Relaxed structures from a DFT study of SiIOCH(CH2N(CH3)2)(CH3) adsorbed on Ni/Si-terminated NiSi(111)

They can include metastable forms and reference structures, such as a clean host or a free molecule. Learned potentials proposed many of the starting structures, and made any amorphous part.

A slab (C5H12INNi42OSi49), relaxed in rev-vdW-DF2 with the first 51 atoms held:
111
Lattice="12.2077 0 0 -3.6401 9.4845 0 0 0 27.5" pbc="T T F"
Si 10.925 0.632 6
Si 5.643 3.794 6
Si 0.36 6.955 6
Ni 10.224 2.833 6.214
Ni 4.942 5.995 6.214
Ni -0.341 9.156 6.214
Si 5.426 0.475 6.349
Si 0.144 3.637 6.349
Si 7.069 6.798 6.349
Si 1.746 1.488 6.425
Si 8.671 4.65 6.425
Si 3.389 7.811 6.425
Ni 3.874 2.291 6.56
Ni -1.409 5.453 6.56
Ni 5.516 8.614 6.56
Si 8.455 1.331 6.774
Si 3.172 4.492 6.774
Si -2.11 7.654 6.774
Ni 6.365 2.25 7.511
Ni 1.083 5.412 7.511
Ni 8.008 8.573 7.511
Ni -0.119 1.743 7.78
Ni 6.806 4.905 7.78
Ni 1.523 8.066 7.78
Si 9.998 2.662 8.517
Si 4.716 5.824 8.517
Si -0.567 8.985 8.517
Ni 2.372 1.702 8.731
Ni 9.297 4.863 8.731
Ni 4.015 8.025 8.731
Si 6.102 0.357 8.942
Si 4.499 2.505 8.866
Si 0.82 3.518 8.942
Si -0.783 5.667 8.866
Si 7.745 6.68 8.942
Si 6.142 8.828 8.866
Ni 8.229 1.16 9.077
Ni 2.947 4.321 9.077
Ni -2.336 7.483 9.077
Si 0.603 0.2 9.291
Si 7.528 3.361 9.291
Si 2.246 6.522 9.291
Ni 10.721 1.119 10.028
Ni 5.438 4.28 10.028
Ni 0.156 7.441 10.028
Ni 4.236 0.612 10.296
Ni -1.046 3.773 10.296
Ni 5.879 6.934 10.296
Si 2.147 1.531 11.033
Si 9.072 4.692 11.033
Si 3.789 7.854 11.033
Ni 1.453 3.712 11.211
Ni 8.377 6.894 11.219
Ni 6.703 0.556 11.276
Si 8.856 1.336 11.415
Si 5.163 2.386 11.442
Si 3.584 4.505 11.414
Si -0.124 5.543 11.447
Si -1.703 7.702 11.407
Ni 2.021 6.307 11.539
Si 6.833 8.691 11.487
Ni 0.396 0.044 11.637
Ni 7.309 3.172 11.572
Si -0.322 2.239 11.796
Si 6.623 5.392 11.785
Si 1.321 8.52 11.86
Ni 9.765 3.141 12.514
Ni 4.512 6.3 12.511
Ni -0.789 9.468 12.599
Ni -2.001 5.783 12.812
Ni 4.951 8.917 12.846
Ni 3.262 2.621 12.89
Si 1.218 3.632 13.53
Si 6.603 0.276 13.647
Ni 5.772 2.539 13.635
Si 8.183 6.606 13.602
Ni 0.414 5.733 13.693
Ni 7.324 8.846 13.747
Si 7.908 3.23 13.934
Si 2.593 6.356 13.851
Si 9.469 1.245 14.05
Ni -0.558 1.893 13.969
Si 4.268 4.439 14.024
Ni 6.46 5.021 13.983
Si -1.077 7.541 14.003
Si 4.277 0.97 14.139
Ni 1.162 8.225 14.149
Si -2.748 9.332 14.073
Si -1.176 4.115 14.25
Si 5.821 7.209 14.273
Si 1.774 1.822 14.956
O 3.476 1.325 15.691
H 1.788 6.061 16.439
H 3.411 7.692 16.417
N 1.353 8.139 16.499
H 3.054 9.427 16.48
H 5.944 1.824 16.583
H 0.066 6.45 16.64
C 1.084 6.746 16.927
C 2.75 8.448 16.865
C 3.962 1.001 17.04
H -0.617 8.582 17.005
I 0.968 2.782 17.22
C 0.385 8.977 17.242
C 5.161 1.88 17.352
H 4.832 2.928 17.404
H 3.136 1.317 17.698
H 1.199 6.656 18.025
H 2.879 8.429 17.965
H 5.593 1.599 18.324
H 0.546 8.823 18.331

A slab (C5H12INNi42OSi49), relaxed in rev-vdW-DF2 with the first 51 atoms held:
111
Lattice="12.2077 0 0 -3.6401 9.4845 0 0 0 27.5" pbc="T T F"
Si 10.925 0.632 6
Si 5.643 3.794 6
Si 0.36 6.955 6
Ni 10.224 2.833 6.214
Ni 4.942 5.995 6.214
Ni -0.341 9.156 6.214
Si 5.426 0.475 6.349
Si 0.144 3.637 6.349
Si 7.069 6.798 6.349
Si 1.746 1.488 6.425
Si 8.671 4.65 6.425
Si 3.389 7.811 6.425
Ni 3.874 2.291 6.56
Ni -1.409 5.453 6.56
Ni 5.516 8.614 6.56
Si 8.455 1.331 6.774
Si 3.172 4.492 6.774
Si -2.11 7.654 6.774
Ni 6.365 2.25 7.511
Ni 1.083 5.412 7.511
Ni 8.008 8.573 7.511
Ni -0.119 1.743 7.78
Ni 6.806 4.905 7.78
Ni 1.523 8.066 7.78
Si 9.998 2.662 8.517
Si 4.716 5.824 8.517
Si -0.567 8.985 8.517
Ni 2.372 1.702 8.731
Ni 9.297 4.863 8.731
Ni 4.015 8.025 8.731
Si 6.102 0.357 8.942
Si 4.499 2.505 8.866
Si 0.82 3.518 8.942
Si -0.783 5.667 8.866
Si 7.745 6.68 8.942
Si 6.142 8.828 8.866
Ni 8.229 1.16 9.077
Ni 2.947 4.321 9.077
Ni -2.336 7.483 9.077
Si 0.603 0.2 9.291
Si 7.528 3.361 9.291
Si 2.246 6.522 9.291
Ni 10.721 1.119 10.028
Ni 5.438 4.28 10.028
Ni 0.156 7.441 10.028
Ni 4.236 0.612 10.296
Ni -1.046 3.773 10.296
Ni 5.879 6.934 10.296
Si 2.147 1.531 11.033
Si 9.072 4.692 11.033
Si 3.789 7.854 11.033
Ni 1.451 3.712 11.222
Ni 8.374 6.894 11.219
Ni 6.703 0.556 11.284
Si 8.856 1.337 11.416
Si 5.164 2.387 11.437
Si 3.584 4.512 11.412
Si -1.706 7.697 11.396
Si -0.122 5.539 11.459
Ni 2.019 6.307 11.54
Si 6.832 8.692 11.49
Ni 0.398 0.044 11.639
Ni 7.31 3.174 11.572
Si -0.324 2.239 11.801
Si 6.617 5.392 11.785
Si 1.323 8.52 11.846
Ni 9.763 3.141 12.518
Ni 4.505 6.307 12.523
Ni -0.788 9.464 12.591
Ni -2.005 5.772 12.811
Ni 3.263 2.624 12.875
Ni 4.949 8.918 12.85
Ni 5.773 2.54 13.628
Si 1.22 3.619 13.557
Si 8.18 6.603 13.603
Si 6.595 0.263 13.666
Ni 0.406 5.726 13.723
Ni 7.326 8.846 13.748
Si 7.904 3.231 13.934
Si 2.572 6.358 13.855
Si 9.468 1.244 14.05
Ni -0.563 1.893 13.973
Si 4.263 4.44 14.008
Ni 6.455 5.023 13.982
Si -1.085 7.532 13.967
Si 4.274 0.978 14.126
Ni 1.138 8.225 14.114
Si -2.743 9.33 14.068
Si -1.181 4.111 14.265
Si 5.822 7.213 14.28
Si 1.763 1.806 14.987
O 3.505 1.28 15.694
H 6.104 0.477 16.493
H 3.222 7.685 16.501
H 2.026 6.354 16.6
N 1.193 8.297 16.565
H 5.549 2.848 16.675
H -0.259 6.804 16.846
H -0.908 8.462 16.841
C 4.143 1.232 17.023
C 2.269 7.366 16.951
C 5.214 0.149 17.06
C -0.067 7.836 17.17
I 0.917 2.59 17.284
H 3.971 3.366 17.33
C 4.74 2.583 17.371
H 3.319 0.99 17.71
H 5.519 0.077 18.126
H 2.383 7.343 18.054
H -0.006 7.858 18.277
H 5.146 2.554 18.394

A slab (C5H12INNi42OSi49), relaxed in rev-vdW-DF2 with the first 51 atoms held:
111
Lattice="12.2077 0 0 -3.6401 9.4845 0 0 0 27.5" pbc="T T F"
Si 10.925 0.632 6
Si 5.643 3.794 6
Si 0.36 6.955 6
Ni 10.224 2.833 6.214
Ni 4.942 5.995 6.214
Ni -0.341 9.156 6.214
Si 5.426 0.475 6.349
Si 0.144 3.637 6.349
Si 7.069 6.798 6.349
Si 1.746 1.488 6.425
Si 8.671 4.65 6.425
Si 3.389 7.811 6.425
Ni 3.874 2.291 6.56
Ni -1.409 5.453 6.56
Ni 5.516 8.614 6.56
Si 8.455 1.331 6.774
Si 3.172 4.492 6.774
Si -2.11 7.654 6.774
Ni 6.365 2.25 7.511
Ni 1.083 5.412 7.511
Ni 8.008 8.573 7.511
Ni -0.119 1.743 7.78
Ni 6.806 4.905 7.78
Ni 1.523 8.066 7.78
Si 9.998 2.662 8.517
Si 4.716 5.824 8.517
Si -0.567 8.985 8.517
Ni 2.372 1.702 8.731
Ni 9.297 4.863 8.731
Ni 4.015 8.025 8.731
Si 6.102 0.357 8.942
Si 4.499 2.505 8.866
Si 0.82 3.518 8.942
Si -0.783 5.667 8.866
Si 7.745 6.68 8.942
Si 6.142 8.828 8.866
Ni 8.229 1.16 9.077
Ni 2.947 4.321 9.077
Ni -2.336 7.483 9.077
Si 0.603 0.2 9.291
Si 7.528 3.361 9.291
Si 2.246 6.522 9.291
Ni 10.721 1.119 10.028
Ni 5.438 4.28 10.028
Ni 0.156 7.441 10.028
Ni 4.236 0.612 10.296
Ni -1.046 3.773 10.296
Ni 5.879 6.934 10.296
Si 2.147 1.531 11.033
Si 9.072 4.692 11.033
Si 3.789 7.854 11.033
Ni 6.732 0.564 11.232
Ni 1.43 3.736 11.245
Ni 8.357 6.86 11.23
Si 8.882 1.365 11.443
Si 3.589 4.477 11.444
Si -1.715 7.666 11.411
Si 6.831 8.694 11.447
Si -0.133 5.545 11.463
Ni 0.388 0.005 11.58
Si 5.19 2.346 11.561
Ni 7.311 3.146 11.553
Ni 2.02 6.32 11.573
Si -0.289 2.227 11.769
Si 6.563 5.376 11.809
Si 1.308 8.537 11.76
Ni -0.786 9.469 12.532
Ni 4.458 6.305 12.566
Ni 9.775 3.15 12.657
Ni 4.952 8.922 12.773
Ni 3.346 2.584 12.933
Ni -2.019 5.776 12.882
Si 6.543 0.105 13.571
Si 1.27 3.413 13.632
Si 8.159 6.651 13.612
Si 7.88 3.769 13.704
Ni 0.428 5.662 13.677
Ni 7.393 8.866 13.691
Si 0.965 0.073 13.946
Ni 5.94 2.438 13.906
Si 2.548 6.357 13.939
Ni 1.114 8.158 13.949
Si 9.571 1.161 14.031
Ni -0.472 1.865 13.963
Si -1.079 7.579 13.995
Si 4.174 4.402 14.07
Ni 6.28 5.21 14.053
Si 4.191 0.88 14.292
Si -1.076 4.089 14.306
Si 5.77 7.388 14.274
Si 7.695 1.751 15.34
H -1.975 6.333 16.143
H 10.833 2.226 16.392
N -1.352 4.33 16.384
H 8.895 5.158 16.368
H 0.316 5.656 16.358
O 8.095 2.908 16.512
H 0.724 3.941 16.665
C 9.906 5.435 16.687
C 0 4.739 16.875
I 3.713 9.144 16.89
C 10.506 3.027 17.079
C 9.07 2.731 17.541
H 9.129 1.654 17.799
H 9.925 5.651 17.765
H -1.07 2.957 17.98
H -0.058 4.917 17.961
H 8.283 4.488 18.588
C 8.572 3.45 18.792
H 7.681 2.925 19.163
H 9.335 3.437 19.585

A slab (C5H12INNi42OSi49), relaxed in rev-vdW-DF2 with the first 51 atoms held:
111
Lattice="12.2077 0 0 -3.6401 9.4845 0 0 0 27.5" pbc="T T F"
Si 10.925 0.632 6
Si 5.643 3.794 6
Si 0.36 6.955 6
Ni 10.224 2.833 6.214
Ni 4.942 5.995 6.214
Ni -0.341 9.156 6.214
Si 5.426 0.475 6.349
Si 0.144 3.637 6.349
Si 7.069 6.798 6.349
Si 1.746 1.488 6.425
Si 8.671 4.65 6.425
Si 3.389 7.811 6.425
Ni 3.874 2.291 6.56
Ni -1.409 5.453 6.56
Ni 5.516 8.614 6.56
Si 8.455 1.331 6.774
Si 3.172 4.492 6.774
Si -2.11 7.654 6.774
Ni 6.365 2.25 7.511
Ni 1.083 5.412 7.511
Ni 8.008 8.573 7.511
Ni -0.119 1.743 7.78
Ni 6.806 4.905 7.78
Ni 1.523 8.066 7.78
Si 9.998 2.662 8.517
Si 4.716 5.824 8.517
Si -0.567 8.985 8.517
Ni 2.372 1.702 8.731
Ni 9.297 4.863 8.731
Ni 4.015 8.025 8.731
Si 6.102 0.357 8.942
Si 4.499 2.505 8.866
Si 0.82 3.518 8.942
Si -0.783 5.667 8.866
Si 7.745 6.68 8.942
Si 6.142 8.828 8.866
Ni 8.229 1.16 9.077
Ni 2.947 4.321 9.077
Ni -2.336 7.483 9.077
Si 0.603 0.2 9.291
Si 7.528 3.361 9.291
Si 2.246 6.522 9.291
Ni 10.721 1.119 10.028
Ni 5.438 4.28 10.028
Ni 0.156 7.441 10.028
Ni 4.236 0.612 10.296
Ni -1.046 3.773 10.296
Ni 5.879 6.934 10.296
Si 2.147 1.531 11.033
Si 9.072 4.692 11.033
Si 3.789 7.854 11.033
Ni 1.452 3.709 11.193
Ni 8.376 6.884 11.223
Ni 6.713 0.576 11.266
Si 8.858 1.335 11.416
Si 3.571 4.496 11.432
Si -1.71 7.682 11.402
Si 5.145 2.385 11.483
Si -0.134 5.543 11.479
Si 6.828 8.688 11.483
Ni 0.394 0.031 11.628
Ni 7.298 3.172 11.579
Ni 2.012 6.33 11.586
Si 1.349 8.548 11.737
Si -0.325 2.235 11.79
Si 6.605 5.385 11.782
Ni 9.767 3.139 12.506
Ni 4.501 6.286 12.528
Ni -0.799 9.448 12.57
Ni 4.954 8.908 12.844
Ni -1.999 5.816 12.877
Ni 3.26 2.578 12.987
Si 1.198 3.64 13.482
Si 8.157 6.589 13.582
Si 6.593 0.183 13.66
Ni 5.767 2.464 13.68
Ni 0.395 5.712 13.729
Ni 7.313 8.824 13.744
Si 7.9 3.179 13.933
Ni 1.158 8.098 13.885
Si 9.494 1.235 14.045
Ni -0.518 1.864 13.972
Ni 6.462 4.987 13.976
Si 2.587 6.278 13.952
Si -2.748 9.303 13.987
Si 4.275 4.408 14.05
Si 4.303 0.821 14.161
Si -1.063 7.517 14.236
Si -1.186 4.07 14.256
Si 5.805 7.186 14.281
Si 1.851 1.799 14.851
O 3.455 1.012 15.707
H 9.617 5.795 16.268
N -1.23 7.41 16.444
H 8.853 7.415 16.359
H 1.735 8.671 16.455
H -0.33 5.506 16.604
C -2.545 6.783 16.747
H 0.818 6.85 16.651
H -2.161 9.246 16.847
C 3.545 0.277 16.973
C -0.171 6.523 16.983
I 1.365 2.988 17.121
C -1.225 8.739 17.131
H 5.62 0.763 17.239
C 1.344 9.35 17.227
H 3.277 1.043 17.721
H 9.546 6.664 17.839
H -0.222 6.511 18.087
H -1.297 8.535 18.218
H 1.42 8.857 18.207

A slab (C5H12INNi42OSi49), relaxed in rev-vdW-DF2 with the first 51 atoms held:
111
Lattice="12.2077 0 0 -3.6401 9.4845 0 0 0 27.5" pbc="T T F"
Si 10.925 0.632 6
Si 5.643 3.794 6
Si 0.36 6.955 6
Ni 10.224 2.833 6.214
Ni 4.942 5.995 6.214
Ni -0.341 9.156 6.214
Si 5.426 0.475 6.349
Si 0.144 3.637 6.349
Si 7.069 6.798 6.349
Si 1.746 1.488 6.425
Si 8.671 4.65 6.425
Si 3.389 7.811 6.425
Ni 3.874 2.291 6.56
Ni -1.409 5.453 6.56
Ni 5.516 8.614 6.56
Si 8.455 1.331 6.774
Si 3.172 4.492 6.774
Si -2.11 7.654 6.774
Ni 6.365 2.25 7.511
Ni 1.083 5.412 7.511
Ni 8.008 8.573 7.511
Ni -0.119 1.743 7.78
Ni 6.806 4.905 7.78
Ni 1.523 8.066 7.78
Si 9.998 2.662 8.517
Si 4.716 5.824 8.517
Si -0.567 8.985 8.517
Ni 2.372 1.702 8.731
Ni 9.297 4.863 8.731
Ni 4.015 8.025 8.731
Si 6.102 0.357 8.942
Si 4.499 2.505 8.866
Si 0.82 3.518 8.942
Si -0.783 5.667 8.866
Si 7.745 6.68 8.942
Si 6.142 8.828 8.866
Ni 8.229 1.16 9.077
Ni 2.947 4.321 9.077
Ni -2.336 7.483 9.077
Si 0.603 0.2 9.291
Si 7.528 3.361 9.291
Si 2.246 6.522 9.291
Ni 10.721 1.119 10.028
Ni 5.438 4.28 10.028
Ni 0.156 7.441 10.028
Ni 4.236 0.612 10.296
Ni -1.046 3.773 10.296
Ni 5.879 6.934 10.296
Si 2.147 1.531 11.033
Si 9.072 4.692 11.033
Si 3.789 7.854 11.033
Ni 1.434 3.737 11.244
Ni 8.365 6.882 11.233
Ni 6.717 0.57 11.266
Si 8.869 1.354 11.431
Si 3.582 4.526 11.408
Si -1.718 7.662 11.398
Si 5.169 2.382 11.463
Si -0.113 5.542 11.451
Si 6.824 8.689 11.496
Ni 0.391 0.032 11.618
Ni 7.306 3.172 11.585
Ni 2.026 6.332 11.575
Si -0.317 2.23 11.753
Si 6.604 5.391 11.798
Si 1.336 8.549 11.783
Ni -0.79 9.443 12.533
Ni 9.755 3.14 12.621
Ni 4.494 6.31 12.55
Ni 3.275 2.627 12.808
Ni -1.977 5.731 12.857
Ni 4.937 8.92 12.862
Si 1.274 3.421 13.622
Si 8.209 6.602 13.613
Si 6.528 0.287 13.666
Ni 5.699 2.514 13.699
Ni 0.482 5.658 13.671
Ni 7.393 8.829 13.74
Ni -0.516 1.819 13.907
Si 7.823 3.191 13.923
Si 2.592 6.388 13.931
Si -1.032 7.522 13.903
Si 9.495 1.198 14.02
Si 4.219 4.398 14.013
Ni 6.424 5.026 13.996
Ni 1.14 8.205 13.975
Si -2.669 9.457 14.085
Si 4.104 0.977 14.251
Si -1.018 4.054 14.282
Si 5.851 7.231 14.267
Si 2.319 0.979 15.813
H 9.718 5.954 16.029
N -1.266 4.242 16.342
O 1.682 2.402 16.409
H 8.863 3.888 16.418
H -0.766 6.317 16.368
H 9.849 2.406 16.484
H 11.45 1.14 16.648
C -1.613 5.671 16.626
H 0.763 4.669 16.736
C 9.78 3.442 16.826
C -0.001 4.001 17.164
C 0.659 2.626 17.396
C -0.263 1.428 17.588
H -1.843 5.781 17.698
H 0.322 0.569 17.942
H 9.742 3.481 17.927
I -0.591 9.12 17.873
H -0.263 4.385 18.165
H 1.203 2.784 18.348
H 11.183 1.643 18.35
